Relaxed surfaces of Hf4GaC2 (Cmcm)

Miller indices refer to the conventional cell with roughly a = 3.4 Å, b = 11.2 Å, c = 11.7 Å. A slab's termination, or an adsorbate's site, needn't be the most stable one. Unless it was free, the lattice is the bulk crystal's, which may come from another functional.

A (130) slab (12 C, 6 Ga and 24 Hf atoms), relaxed in RPBE:
42
Lattice="7.6171 0 0 0 11.8077 0 0 0 21.7163" pbc="T T F"
Ga 7.394 8.856 7.263
Hf 2.511 8.856 7.819
Hf 5.265 7.126 7.912
Hf 5.265 10.586 7.912
C 3.102 6.665 8.139
C 3.102 11.046 8.139
C 6.078 0.73 8.514
C 6.078 5.174 8.514
Hf 0.764 5.975 8.518
Hf 0.764 11.737 8.518
Ga 1.671 2.952 8.688
Hf 3.883 1.245 8.922
Hf 6.594 2.952 8.933
Hf 3.883 4.659 8.922
Hf 0.288 8.856 10.103
Ga 5.204 8.856 10.08
Hf 2.98 7.202 10.427
Hf 2.98 10.51 10.427
C 0.739 6.624 10.617
C 0.739 11.088 10.617
Hf 6.109 0 10.858
Hf 6.109 5.904 10.858
C 3.863 0.72 11.099
C 3.863 5.184 11.099
Hf 1.622 1.298 11.289
Hf 1.622 4.606 11.289
Hf 4.314 2.952 11.613
Ga 7.015 2.952 11.636
Hf 0.718 7.149 12.794
Hf 5.625 8.856 12.783
Hf 0.718 10.563 12.794
Ga 2.931 8.856 13.029
Hf 3.837 0.071 13.199
Hf 3.837 5.833 13.199
C 6.141 6.633 13.202
C 6.141 11.078 13.202
C 1.499 0.761 13.578
C 1.499 5.142 13.578
Hf 6.954 1.222 13.804
Hf 6.954 4.682 13.804
Hf 2.09 2.952 13.898
Ga 4.825 2.952 14.453

A (130) slab with H added as an adsorbate (12 C, 6 Ga, 1 H and 24 Hf atoms), relaxed in RPBE with the first 22 atoms held:
43
Lattice="7.6171 0 0 0 11.8077 0 0 0 21.7163" pbc="T T F"
Ga 7.394 8.856 6.013
Hf 2.511 8.856 6.569
Hf 5.265 7.126 6.662
Hf 5.265 10.586 6.662
C 3.102 6.665 6.889
C 3.102 11.046 6.889
C 6.078 0.73 7.264
C 6.078 5.174 7.264
Hf 0.764 5.975 7.268
Hf 0.764 11.737 7.268
Ga 1.671 2.952 7.438
Hf 3.883 1.245 7.672
Hf 6.594 2.952 7.683
Hf 3.883 4.659 7.672
Ga 5.204 8.856 8.83
Hf 0.288 8.856 8.853
Hf 2.98 7.202 9.177
Hf 2.98 10.51 9.177
C 0.739 6.624 9.367
C 0.739 11.088 9.367
Hf 6.109 0 9.608
Hf 6.109 5.904 9.608
C 3.862 0.719 9.849
C 3.863 5.185 9.849
Hf 1.623 1.296 10.034
Hf 1.624 4.607 10.034
Hf 4.32 2.952 10.355
Ga 7.023 2.954 10.368
Hf 5.613 8.856 11.54
Hf 0.696 7.13 11.558
Hf 0.698 10.58 11.558
Ga 2.91 8.854 11.766
Hf 3.843 0.083 11.951
Hf 3.843 5.821 11.952
C 6.137 6.633 11.968
C 6.136 11.078 11.968
C 1.516 0.759 12.294
C 1.516 5.146 12.295
Hf 6.968 1.273 12.567
Hf 6.967 4.63 12.57
Hf 2.073 2.952 12.651
Ga 4.804 2.952 13.157
H 0.267 2.951 13.598

A (130) slab with H added as an adsorbate (12 C, 6 Ga, 1 H and 24 Hf atoms), relaxed in RPBE with the first 22 atoms held:
43
Lattice="7.6171 0 0 0 11.8077 0 0 0 21.7163" pbc="T T F"
Ga 7.394 8.856 6.013
Hf 2.511 8.856 6.569
Hf 5.265 7.126 6.662
Hf 5.265 10.586 6.662
C 3.102 6.665 6.889
C 3.102 11.046 6.889
C 6.078 0.73 7.264
C 6.078 5.174 7.264
Hf 0.764 5.975 7.268
Hf 0.764 11.737 7.268
Ga 1.671 2.952 7.438
Hf 3.883 1.245 7.672
Hf 6.594 2.952 7.683
Hf 3.883 4.659 7.672
Ga 5.204 8.856 8.83
Hf 0.288 8.856 8.853
Hf 2.98 7.202 9.177
Hf 2.98 10.51 9.177
C 0.739 6.624 9.367
C 0.739 11.088 9.367
Hf 6.109 0 9.608
Hf 6.109 5.904 9.608
C 3.86 0.722 9.851
C 3.86 5.181 9.851
Hf 1.622 1.296 10.041
Hf 1.622 4.608 10.041
Hf 4.315 2.952 10.37
Ga 7.018 2.952 10.377
Hf 5.66 8.856 11.544
Hf 0.705 7.166 11.564
Hf 0.705 10.546 11.564
Ga 2.959 8.856 11.749
Hf 3.84 0.051 11.945
Hf 3.841 5.853 11.945
C 6.11 6.594 11.934
C 6.11 11.118 11.934
C 1.491 0.761 12.318
C 1.491 5.143 12.318
H 7.531 8.856 12.45
Hf 6.949 1.231 12.55
Hf 2.086 2.952 12.647
Hf 6.949 4.673 12.55
Ga 4.812 2.952 13.213

A (130) slab with OH added as an adsorbate (12 C, 6 Ga, 1 H, 24 Hf and 1 O atoms), relaxed in RPBE with the first 22 atoms held:
44
Lattice="7.6171 0 0 0 11.8077 0 0 0 21.7163" pbc="T T F"
Ga 7.394 8.856 6.013
Hf 2.511 8.856 6.569
Hf 5.265 7.126 6.662
Hf 5.265 10.586 6.662
C 3.102 6.665 6.889
C 3.102 11.046 6.889
C 6.078 0.73 7.264
C 6.078 5.174 7.264
Hf 0.764 5.975 7.268
Hf 0.764 11.737 7.268
Ga 1.671 2.952 7.438
Hf 3.883 1.245 7.672
Hf 6.594 2.952 7.683
Hf 3.883 4.659 7.672
Ga 5.204 8.856 8.83
Hf 0.288 8.856 8.853
Hf 2.98 7.202 9.177
Hf 2.98 10.51 9.177
C 0.739 6.624 9.367
C 0.739 11.088 9.367
Hf 6.109 0 9.608
Hf 6.109 5.904 9.608
C 3.861 0.72 9.852
C 3.861 5.184 9.852
Hf 1.621 1.295 10.032
Hf 1.621 4.609 10.032
Hf 4.323 2.952 10.347
Ga 7.024 2.952 10.383
Hf 5.606 8.856 11.539
Hf 0.697 7.139 11.551
Hf 0.697 10.573 11.551
Ga 2.91 8.856 11.787
Hf 3.848 0.096 11.957
Hf 3.848 5.808 11.957
C 6.139 6.627 11.981
C 6.139 11.085 11.981
C 1.505 0.753 12.263
C 1.504 5.151 12.264
Hf 6.962 1.26 12.587
Hf 6.962 4.644 12.587
Hf 2.042 2.952 12.69
Ga 4.72 2.953 13.142
O 0.27 2.952 13.996
H 0.132 2.957 14.955

A (130) slab with OH added as an adsorbate (12 C, 6 Ga, 1 H, 24 Hf and 1 O atoms), relaxed in RPBE with the first 22 atoms held:
44
Lattice="7.6171 0 0 0 11.8077 0 0 0 21.7163" pbc="T T F"
Ga 7.394 8.856 6.013
Hf 2.511 8.856 6.569
Hf 5.265 7.126 6.662
Hf 5.265 10.586 6.662
C 3.102 6.665 6.889
C 3.102 11.046 6.889
C 6.078 0.73 7.264
C 6.078 5.174 7.264
Hf 0.764 5.975 7.268
Hf 0.764 11.737 7.268
Ga 1.671 2.952 7.438
Hf 3.883 1.245 7.672
Hf 6.594 2.952 7.683
Hf 3.883 4.659 7.672
Ga 5.204 8.856 8.83
Hf 0.288 8.856 8.853
Hf 2.98 7.202 9.177
Hf 2.98 10.51 9.177
C 0.739 6.624 9.367
C 0.739 11.088 9.367
Hf 6.109 0 9.608
Hf 6.109 5.904 9.608
C 3.861 0.726 9.845
C 3.861 5.178 9.845
Hf 1.621 1.3 10.032
Hf 1.621 4.604 10.032
Hf 4.313 2.952 10.368
Ga 7.016 2.952 10.362
Hf 0.718 7.141 11.588
Hf 5.706 8.856 11.565
Hf 0.718 10.571 11.588
Ga 3.025 8.856 11.66
Hf 3.841 0.051 11.934
Hf 3.841 5.853 11.934
C 6.095 6.54 11.898
C 6.095 11.171 11.898
C 1.485 0.765 12.316
C 1.484 5.14 12.316
Hf 6.935 1.261 12.542
Hf 6.935 4.643 12.541
Hf 2.082 2.952 12.642
O 7.565 8.856 12.878
Ga 4.792 2.952 13.232
H 7.517 8.86 13.846

A (130) slab with OH added as an adsorbate (12 C, 6 Ga, 1 H, 24 Hf and 1 O atoms), relaxed in RPBE with the first 22 atoms held:
44
Lattice="7.6171 0 0 0 11.8077 0 0 0 21.7163" pbc="T T F"
Ga 7.394 8.856 6.013
Hf 2.511 8.856 6.569
Hf 5.265 7.126 6.662
Hf 5.265 10.586 6.662
C 3.102 6.665 6.889
C 3.102 11.046 6.889
C 6.078 0.73 7.264
C 6.078 5.174 7.264
Hf 0.764 5.975 7.268
Hf 0.764 11.737 7.268
Ga 1.671 2.952 7.438
Hf 3.883 1.245 7.672
Hf 6.594 2.952 7.683
Hf 3.883 4.659 7.672
Ga 5.204 8.856 8.83
Hf 0.288 8.856 8.853
Hf 2.98 7.202 9.177
Hf 2.98 10.51 9.177
C 0.739 6.624 9.367
C 0.739 11.088 9.367
Hf 6.109 0 9.608
Hf 6.109 5.904 9.608
C 3.848 5.19 9.837
C 3.867 0.72 9.853
Hf 1.625 1.294 10.028
Hf 1.596 4.599 10.033
Hf 4.284 2.968 10.312
Ga 6.99 2.9 10.475
Hf 0.724 7.154 11.537
Hf 5.627 8.865 11.536
Hf 0.726 10.562 11.528
Ga 2.935 8.854 11.775
Hf 3.842 0.063 11.944
Hf 3.831 5.813 11.942
C 6.148 6.641 11.945
C 6.149 11.075 11.92
C 1.555 0.746 12.297
C 1.512 5.15 12.339
Hf 2.095 2.945 12.615
Hf 6.968 4.707 12.559
Hf 7.025 1.101 12.931
Ga 4.84 2.984 13.087
O 7.101 0.767 14.864
H 7.599 0.217 15.479

A (132) slab (20 C, 10 Ga and 40 Hf atoms), relaxed in r2SCAN+rVV10:
70
Lattice="7.5189 0 0 -3.0066 12.6657 0 0 0 26.1399" pbc="T T F"
Hf 2.07 8.708 7.621
Ga 3.87 0.558 7.995
Hf 1.247 0.732 8.059
C 0.028 9.176 8.136
C 0.755 2.75 8.432
Hf 6.037 2.092 8.565
C 5.274 4.181 8.607
Hf -0.114 4.718 8.566
Hf 3.009 3.435 8.737
Ga 2.103 6.282 8.687
Hf -2.276 9.592 8.668
C 2.959 10.153 8.908
Hf 4.712 6.311 9.053
Hf 0.808 10.694 9.434
Hf -0.028 7.757 9.8
Hf 3.455 12.126 9.98
C 5.25 8.169 10.278
Ga -1.411 12.063 10.354
C 6.017 1.68 10.724
Hf 3.838 1.059 10.75
Hf 0.711 2.438 10.841
Hf 2.987 8.725 10.812
C 2.977 3.163 10.898
Hf 5.196 3.786 10.915
Ga -0.146 5.403 11.198
Hf 2.516 5.389 11.285
C 0.754 9.291 11.254
Hf -1.4 9.658 11.784
Hf 5.171 6.793 12.119
Hf 1.253 11.146 12.513
Ga 3.916 11.126 12.506
C 2.993 7.211 12.575
C 3.766 0.692 12.983
Hf 1.599 0.057 13.053
Hf 6.013 1.423 13.07
Hf 2.908 2.788 13.087
Hf 0.751 7.756 13.07
C 0.742 2.153 13.157
Hf 0.248 4.366 13.627
Ga 5.104 4.385 13.634
C -1.491 8.3 13.565
Hf 3.848 8.719 14.02
Hf 2.901 5.854 14.356
C 0.747 6.22 14.886
Hf -1.015 10.122 14.855
Ga 1.647 10.108 14.942
Hf 3.824 11.726 15.225
C -1.476 12.349 15.242
Hf 3.797 0.408 15.299
Hf -1.486 6.786 15.328
C 6.009 1.166 15.416
Hf 0.67 1.786 15.39
Ga 2.912 3.449 15.786
C 3.77 7.342 15.862
Hf 5.565 3.385 16.16
Hf 1.529 7.754 16.34
Hf 0.693 4.817 16.706
Hf 4.308 9.201 17.087
C 6.061 5.358 17.232
Hf -1.508 12.077 17.403
Hf 3.777 5.919 17.472
Ga -0.602 9.23 17.453
C 3.746 11.33 17.533
Hf 5.989 0.754 17.575
Hf 1.615 10.793 17.574
C 3.752 0.096 17.708
C 1.473 6.336 18.004
Hf 3.261 2.114 18.081
Ga 0.637 2.288 18.145
Hf -0.569 6.803 18.519

A (023) slab (16 C, 8 Ga and 32 Hf atoms), relaxed in r2SCAN+rVV10 with the first 22 atoms held:
56
Lattice="3.3629 0 0 1.6814 20.3798 0 0 0 27.4378" pbc="T T F"
Hf 1.681 10.618 11.638
C 3.363 12.089 11.985
C 3.363 2.096 12.121
Ga 3.363 8.495 12.181
Hf 1.681 13.729 12.278
C 1.681 4.983 12.434
Ga 3.363 18.963 12.375
C 3.363 15.369 12.571
Hf 1.681 16.84 12.917
Hf 1.681 2.931 13.381
Hf 3.363 0.297 13.567
Hf 3.363 5.827 13.87
Hf 3.363 11.357 14.173
Hf 1.681 8.723 14.36
Hf 3.363 15.194 14.824
C 1.681 16.665 15.17
C 1.681 6.672 15.307
Ga 1.681 13.071 15.366
Hf 3.363 18.305 15.463
Ga 3.363 3.16 15.56
C 3.363 9.559 15.619
C 1.681 19.945 15.756
Hf 3.363 2.132 7.909
Hf 1.681 17.034 7.854
Hf 3.363 19.908 7.927
Hf 3.363 6.173 8.45
C 1.681 7.535 8.758
C 3.363 17.867 8.943
Ga 1.681 3.964 8.972
Ga 1.681 14.366 9.043
C 3.363 0.407 9.199
Hf 3.363 9.122 9.305
C 1.681 10.693 9.414
Hf 3.363 12.235 9.672
Hf 1.681 18.794 10.223
Hf 3.363 16.059 10.421
Hf 1.681 1.255 10.668
Hf 1.681 6.742 10.976
Hf 3.363 4.133 11.152
Hf 1.681 1.023 16.055
Hf 3.363 7.516 16.59
Hf 1.681 4.915 16.75
Hf 1.681 10.351 17.049
Hf 1.681 15.89 17.439
Hf 3.363 13.25 17.497
Hf 1.681 19.841 18.049
C 1.681 0.995 18.302
Hf 3.363 2.555 18.419
C 3.363 11.264 18.508
Ga 3.363 17.75 18.478
C 1.681 13.958 18.634
Ga 1.681 7.723 18.776
C 1.681 4.14 18.968
Hf 3.363 5.501 19.281
Hf 1.681 12.138 19.748
Hf 3.363 9.577 19.841

A (045) slab (24 C, 12 Ga and 48 Hf atoms), relaxed in r2SCAN+rVV10 with the first 34 atoms held:
84
Lattice="3.3629 0 0 1.6814 36.3232 0 0 0 26.7845" pbc="T T F"
Hf 3.363 33.139 11.226
Hf 1.681 19.646 11.333
Hf 3.363 22.286 11.378
C 1.681 34.747 11.662
Ga 3.363 2.022 11.782
C 1.681 5.543 11.837
Hf 3.363 14.074 12.103
Hf 1.681 25.128 12.12
Hf 3.363 36.183 12.136
C 3.363 8.391 12.402
Ga 1.681 11.912 12.458
C 1.681 15.509 12.577
Hf 3.363 27.97 12.861
Hf 1.681 30.611 12.906
Hf 3.363 17.117 13.013
Hf 1.681 3.624 13.12
Hf 3.363 6.265 13.165
C 1.681 18.725 13.449
Ga 1.681 22.323 13.569
C 3.363 25.844 13.624
Hf 1.681 9.106 13.907
Hf 3.363 20.161 13.923
Hf 1.681 34.375 13.891
C 1.681 28.692 14.189
Ga 3.363 32.213 14.245
C 3.363 35.811 14.364
Hf 3.363 11.948 14.648
Hf 1.681 14.589 14.694
Hf 3.363 1.096 14.8
Hf 3.363 23.925 14.907
Hf 1.681 26.566 14.952
C 1.681 2.704 15.236
Ga 1.681 6.301 15.356
C 3.363 9.822 15.411
Hf 3.363 3.261 7.527
Hf 1.681 5.831 7.636
C 3.363 1.294 8.448
Hf 1.681 9.902 8.552
C 1.681 4.025 8.82
Ga 3.363 7.618 8.831
Hf 3.363 20.793 8.848
C 3.363 11.234 8.974
Hf 1.681 23.655 9.222
Hf 3.363 26.243 9.455
Hf 1.681 35.653 9.542
Hf 1.681 12.778 9.648
Hf 1.681 1.941 9.651
Ga 3.363 18.044 9.831
C 3.363 14.335 9.891
C 1.681 21.528 10.013
Hf 3.363 4.836 10.339
Hf 1.681 15.847 10.281
Hf 3.363 30.203 10.329
C 3.363 24.4 10.574
Ga 1.681 27.982 10.664
C 1.681 31.574 10.722
Hf 1.681 7.658 11.042
Hf 3.363 10.271 11.118
Hf 3.363 4.135 15.666
Hf 1.681 18.385 15.748
Hf 3.363 29.361 15.685
C 1.681 12.707 16.01
C 3.363 19.881 16.13
Ga 3.363 16.179 16.202
Hf 1.681 21.451 16.37
Hf 1.681 32.2 16.381
Hf 3.363 34.837 16.547
Hf 3.363 7.955 16.674
Hf 1.681 10.575 16.785
C 3.363 22.976 17.058
Hf 3.363 13.352 17.22
Ga 3.363 26.569 17.161
C 1.681 30.135 17.215
Hf 1.681 2.414 17.52
Hf 1.681 24.311 17.471
C 3.363 32.801 17.579
Ga 3.363 0.283 17.748
C 3.363 3.917 17.897
Hf 1.681 5.479 18.146
Hf 1.681 28.328 18.38
Hf 3.363 30.891 18.528
C 3.363 7.012 18.816
Ga 3.363 10.666 19.052
Hf 1.681 8.355 19.268

A (112) slab (16 C, 8 Ga and 32 Hf atoms), relaxed in r2SCAN+rVV10:
56
Lattice="5.8237 0 0 1.9419 13.3045 0 0 0 26.1787" pbc="T T F"
Hf 1.021 1.494 7.641
Ga 6.939 12.879 7.636
C 6.685 8.611 7.843
C 5.75 3.081 8.407
Hf 1.957 10.214 8.554
Hf 4.56 12.19 8.724
Hf 1.85 7.17 8.985
Hf 4.899 8.657 9.005
Hf 3.937 1.963 9.088
Hf 5.255 5.084 9.081
C 1.951 0.868 9.528
Ga 2.691 4.694 9.702
C 2.885 8.684 10.164
C 5.849 7.046 10.291
Hf 2.039 13.055 10.307
Hf 0.887 2.683 10.363
Ga 6.062 10.976 10.587
C 4.822 1.613 11.067
Hf 3.497 10.571 11.33
Hf 6.958 8.549 11.594
Hf 2.892 0.422 11.723
Hf 3.915 7.069 11.683
Hf 4.157 3.711 11.845
Hf 0.891 5.542 11.811
C 2.892 12.553 12.361
Ga 1.793 3.129 12.917
Hf 5.711 1.108 13.029
C 4.828 5.475 13.12
C 1.965 7.109 13.059
Hf 6.906 11.476 13.15
Ga 4.999 9.456 13.262
C 3.901 0.031 13.817
Hf 2.636 8.873 14.333
Hf 5.902 7.042 14.368
Hf 2.877 5.515 14.496
Hf 3.901 12.162 14.456
Hf 5.659 4.035 14.585
Hf 3.296 2.013 14.848
C 1.971 10.971 15.112
Ga 0.731 1.608 15.591
Hf 5.905 9.901 15.816
C 0.944 5.538 15.888
Hf 6.695 12.834 15.872
C 3.908 3.9 16.015
Ga 4.102 7.89 16.477
C 4.842 11.717 16.651
Hf 1.537 7.5 17.098
Hf 2.856 10.621 17.091
Hf 1.893 3.927 17.174
Hf 4.943 5.415 17.194
Hf 2.232 0.394 17.454
Hf 4.836 2.37 17.625
C 6.866 9.504 17.772
C 5.931 3.973 18.335
Hf 5.771 11.09 18.538
Ga 7.619 13.01 18.543

A (111) slab (32 C, 16 Ga and 64 Hf atoms), relaxed in r2SCAN+rVV10:
112
Lattice="11.6474 0 0 0.9709 12.0793 0 0 0 27.4127" pbc="T T F"
Hf 12.609 12.072 7.833
Hf 2.885 4.785 7.96
Hf 8.772 4.809 7.985
Hf 3.895 10.796 8.045
Hf 9.829 10.616 8.062
C 7.694 6.549 8.343
C 1.863 6.566 8.309
Ga 1.104 2.774 8.362
Ga 6.922 2.963 8.473
Hf 1.424 8.731 8.458
Hf 7.249 8.668 8.577
C 9.763 0.313 8.844
C 3.79 0.32 8.98
Ga 4.645 8.509 9.229
C 7.999 10.745 9.176
Hf 5.882 5.612 9.266
Hf 11.686 5.644 9.267
Ga 10.521 8.397 9.306
C 1.979 10.892 9.279
Hf 4.472 2.367 9.454
Hf 10.326 2.442 9.581
C 3.881 4.651 9.899
C 9.722 4.652 9.946
Hf 7.854 0.564 10.024
Hf 2.024 0.608 10.199
Hf 2.829 6.631 10.295
Hf 8.658 6.613 10.329
Hf 5.84 11.196 10.601
Hf 11.677 11.192 10.684
Hf 2.051 3.76 10.959
Hf 7.879 3.766 10.994
Hf 8.697 9.748 11.072
Hf 2.853 9.765 11.065
C 0.947 5.747 11.252
C 6.76 5.746 11.266
Hf 6.121 7.981 11.554
Hf 11.956 7.968 11.605
Ga 0.166 1.874 11.743
Ga 6.002 1.853 11.655
C 3.916 11.579 11.929
C 9.704 11.595 11.885
Hf 4.837 4.745 12.178
Hf 10.665 4.736 12.185
C 0.973 9.993 12.402
C 6.807 9.996 12.377
Hf 9.33 1.595 12.617
Hf 3.536 1.613 12.665
Ga 3.709 7.664 12.68
Ga 9.523 7.675 12.681
C 2.905 3.766 13.079
C 8.727 3.771 13.099
Hf 2.082 11.783 13.217
Hf 7.899 11.786 13.19
Hf 1.824 5.728 13.296
Hf 7.662 5.739 13.32
Hf 4.857 10.359 13.693
Hf 10.672 10.366 13.72
Hf 1.087 2.918 14.117
Hf 6.896 2.907 14.092
Hf 1.8 8.943 14.196
Hf 7.631 8.939 14.222
C 5.831 4.875 14.313
C 11.653 4.88 14.334
Ga 5.036 0.972 14.732
Ga 10.849 0.983 14.733
Hf 11.022 7.033 14.748
Hf 5.229 7.052 14.796
C 2.909 10.733 15.011
C 8.722 10.729 15.036
Hf 3.893 3.91 15.228
Hf 9.721 3.901 15.235
C 5.825 9.131 15.528
C 11.613 9.147 15.484
Ga 2.745 6.773 15.669
Hf 2.602 0.679 15.808
Ga 8.557 6.794 15.758
Hf 8.437 0.665 15.859
C 7.798 2.901 16.146
C 1.964 2.899 16.161
Hf 1.029 10.961 16.348
Hf 6.832 10.978 16.341
Hf 6.68 4.88 16.419
Hf 0.86 4.887 16.453
Hf 3.852 9.534 16.729
Hf 9.689 9.529 16.811
Hf 5.9 2.033 17.084
Hf 11.729 2.016 17.118
Hf 0.887 8.038 17.213
Hf 6.704 8.082 17.388
C 4.836 3.995 17.466
C 10.677 3.996 17.514
Hf 4.233 6.205 17.832
Hf 10.087 6.279 17.959
Ga 4.037 0.25 18.107
Hf 2.872 3.002 18.145
Hf 8.676 3.034 18.146
C 1.903 9.834 18.134
Ga 9.914 0.137 18.183
C 7.53 9.981 18.237
C 10.768 8.326 18.433
C 4.795 8.334 18.569
Hf 8.28 12.058 18.836
Ga 7.637 5.684 18.94
Hf 2.458 11.995 18.955
C 1.047 2.081 19.104
C 6.865 2.097 19.07
Ga 1.807 5.873 19.051
Hf 5.786 3.838 19.428
Hf 11.634 9.93 19.368
Hf 5.7 10.11 19.35
Hf 11.673 3.861 19.453
Hf 2.92 8.654 19.58

A (021) slab (12 C, 6 Ga and 24 Hf atoms), relaxed in r2SCAN+rVV10 with the first 18 atoms held:
42
Lattice="3.3629 0 0 1.6814 12.9086 0 0 0 29.8166" pbc="T T F"
Hf 1.681 4.799 12.259
Ga 1.681 0.312 12.529
Hf 3.363 10.067 12.682
Ga 3.363 6.913 12.835
Hf 3.363 2.426 13.105
C 1.681 3.535 14.132
C 1.681 10.093 14.348
Hf 1.681 12.344 14.537
Hf 1.681 7.815 14.718
Hf 3.363 4.817 15.196
Hf 1.681 1.819 15.675
Hf 3.363 10.198 15.856
C 3.363 12.449 16.045
C 1.681 6.098 16.261
Hf 3.363 7.207 17.288
Ga 3.363 2.72 17.557
Hf 1.681 12.475 17.711
Ga 1.681 9.321 17.864
Ga 1.681 10.789 7.367
Ga 1.682 4.557 7.773
Hf 1.681 7.608 7.942
Hf 1.681 0.09 8.09
C 3.363 1.109 9.06
C 3.363 7.687 9.317
Hf 3.363 9.957 9.474
Hf 3.363 5.391 9.68
Hf 1.681 2.41 10.158
Hf 1.681 12.322 10.635
Hf 1.681 7.837 10.889
C 1.681 10.077 11.02
C 3.363 3.665 11.203
Hf 1.681 4.837 18.152
C 3.363 5.952 19.218
Hf 1.682 1.877 19.545
C 3.363 12.528 19.48
Hf 3.363 10.281 19.756
Hf 1.682 7.27 20.136
Hf 3.363 4.2 20.728
C 3.363 1.973 20.893
Hf 1.681 12.673 20.937
C 3.363 8.47 21.333
Hf 1.681 9.561 22.154

A (012) slab (16 C, 8 Ga and 32 Hf atoms), relaxed in r2SCAN+rVV10 with the first 18 atoms held:
56
Lattice="3.3629 0 0 0 25.1586 0 0 0 26.12" pbc="T T F"
Ga 0 9.624 11.046
C 1.681 6.172 11.742
C 0 3.269 11.797
Ga 1.681 24.975 12.494
Hf 0 12.716 12.66
Hf 0 16.604 12.82
Hf 1.681 4.257 12.941
C 1.681 18.107 12.977
Hf 0 7.192 13.06
Hf 0 19.771 13.06
C 1.681 21.435 13.143
Hf 1.681 10.126 13.179
Hf 0 22.938 13.3
Hf 0 1.668 13.46
Ga 1.681 14.567 13.626
C 0 11.115 14.323
C 1.681 8.211 14.378
Ga 0 4.76 15.074
Hf 0 2.75 7.628
Hf 0 6.883 7.646
C 1.681 8.301 7.775
Hf 1.681 0.206 8.025
C 1.681 11.575 8.033
Hf 0 9.88 8.157
Hf 0 13.015 8.156
Ga 1.681 4.744 8.416
C 0 1.221 9.143
C 1.681 23.694 9.355
Ga 0 19.975 9.982
Hf 1.681 7.743 10.086
Hf 1.681 11.675 10.293
C 0 13.175 10.359
Hf 0 24.536 10.394
Hf 1.681 2.301 10.476
Hf 1.681 14.82 10.513
Hf 0 5.177 10.577
C 0 16.42 10.61
Hf 1.681 17.957 10.673
Hf 1.681 21.926 10.801
Hf 1.681 17.696 15.195
Hf 1.681 24.724 15.437
Hf 1.681 21.593 15.46
C 0 23.145 15.519
Hf 0 9.242 15.563
Hf 1.681 12.156 15.621
Hf 0 15.007 15.732
C 0 1.214 15.765
Hf 1.681 2.614 15.88
Hf 1.681 6.729 15.93
Ga 0 19.541 16.357
C 1.681 16.078 16.898
C 0 13.151 16.987
Ga 1.681 9.466 17.736
Hf 0 17.044 17.869
Hf 1.681 14.148 18.138
Hf 0 11.52 18.432
